Relaxed structures: PtBiS

Films of PtBiS with (001) faces were cut to different thicknesses. Each has the bulk's composition, and bare surfaces. Indices refer to the conventional cell of the ordered crystal (P213). The in-plane lattice was held at the bulk's, and all atoms relaxed.

The (001) surface of PtBiS (P213), 6.3 Å film, relaxed in r2SCAN:
12
Lattice="6.3542 0 0 0 6.3542 0 0 0 17.7951" pbc="T T F"
S 5.82 0.856 6.393
Bi 4.431 4.067 6.531
Pt 0.366 2.96 7.387
Pt 4.135 0.053 7.85
S 2.852 2.339 7.895
Bi 0.927 5.611 7.978
Bi 5.428 2.434 9.818
Pt 2.219 3.23 9.945
S 3.502 5.516 9.9
Pt 5.988 6.137 10.408
Bi 1.923 0.89 11.265
S 0.535 4.033 11.402

The (001) surface of PtBiS (P213), 6.3 Å film, relaxed in PBEsol:
12
Lattice="6.2886 0 0 0 6.2886 0 0 0 17.7951" pbc="T T F"
S 5.759 0.859 6.445
Bi 4.465 4.041 6.553
Pt 0.435 2.873 7.459
Pt 4.057 0.085 7.881
S 2.836 2.31 7.869
Bi 1.013 5.554 7.991
Bi 5.276 2.409 9.804
Pt 2.231 3.229 9.914
S 3.453 5.454 9.926
Pt 5.853 6.017 10.336
Bi 1.824 0.896 11.242
S 0.529 4.004 11.35

The (001) surface of PtBiS (P213), 9.4 Å film, relaxed in r2SCAN:
18
Lattice="6.3542 0 0 0 6.3542 0 0 0 20.9396" pbc="T T F"
Bi 3.981 4.295 6.427
S 5.507 1.096 6.719
Pt 0.008 3.278 7.331
Pt 3.374 0.383 7.527
Bi 0.825 5.782 7.919
S 2.478 2.683 7.959
Bi 5.576 2.399 9.76
S 4.002 5.584 9.804
Pt 3.098 3.328 10.407
Pt 6.275 6.204 10.532
S 0.825 3.947 11.136
Bi 2.399 0.778 11.18
S 5.655 0.494 12.981
Bi 4.002 3.749 13.02
Pt 0.197 2.794 13.413
Pt 3.185 6.253 13.608
S 2.33 2.081 14.221
Bi 0.804 5.236 14.513

The (001) surface of PtBiS (P213), 9.4 Å film, relaxed in PBEsol:
18
Lattice="6.2886 0 0 0 6.2886 0 0 0 20.9396" pbc="T T F"
Bi 3.977 4.277 6.47
S 5.457 1.097 6.74
Pt 0.06 3.229 7.357
Pt 3.37 0.408 7.622
S 2.445 2.669 7.979
Bi 0.822 5.73 7.969
Bi 5.479 2.356 9.747
S 3.929 5.536 9.787
Pt 3.013 3.32 10.368
Pt 6.157 6.113 10.572
Bi 2.335 0.788 11.192
S 0.785 3.897 11.153
S 5.589 0.476 12.961
Bi 3.967 3.703 12.97
Pt 0.226 2.737 13.317
Pt 3.204 6.204 13.583
S 2.313 2.047 14.2
Bi 0.832 5.156 14.469

The (001) surface of PtBiS (P213), 12.6 Å film, relaxed in r2SCAN:
24
Lattice="6.3542 0 0 0 6.3542 0 0 0 24.0842" pbc="T T F"
Bi 4.023 4.177 6.392
S 5.56 0.959 6.675
Pt 0.064 3.178 7.281
Pt 3.403 0.278 7.454
S 2.525 2.56 7.92
Bi 0.855 5.666 7.92
Bi 5.587 2.269 9.69
S 3.998 5.404 9.808
Pt 3.12 3.158 10.404
Pt 6.258 6.08 10.545
Bi 2.398 0.644 11.193
S 0.77 3.753 11.278
S 5.584 0.576 12.806
Bi 3.956 3.821 12.891
Pt 0.097 2.903 13.539
Pt 3.234 6.335 13.68
S 2.356 2.227 14.276
Bi 0.767 5.447 14.394
Bi 5.499 2.489 16.164
S 3.829 5.737 16.164
Pt 2.951 3.455 16.63
Pt 6.29 0.001 16.803
S 0.794 4.136 17.409
Bi 2.331 1 17.692

The (001) surface of PtBiS (P213), 12.6 Å film, relaxed in PBEsol:
24
Lattice="6.2886 0 0 0 6.2886 0 0 0 24.0842" pbc="T T F"
Bi 4.058 4.137 6.454
S 5.553 0.939 6.706
Pt 0.153 3.103 7.329
Pt 3.444 0.28 7.574
S 2.526 2.524 7.956
Bi 0.891 5.595 7.989
Bi 5.504 2.229 9.697
S 3.948 5.38 9.792
Pt 3.043 3.157 10.376
Pt 6.173 5.996 10.593
Bi 2.361 0.66 11.231
S 0.76 3.733 11.269
S 5.528 0.588 12.815
Bi 3.927 3.805 12.853
Pt 0.116 2.852 13.491
Pt 3.246 0.013 13.708
S 2.34 2.235 14.292
Bi 0.784 5.373 14.387
Bi 5.398 2.451 16.095
S 3.762 5.668 16.128
Pt 2.845 3.424 16.51
Pt 6.136 6.247 16.756
S 0.735 4.083 17.378
Bi 2.23 0.992 17.631
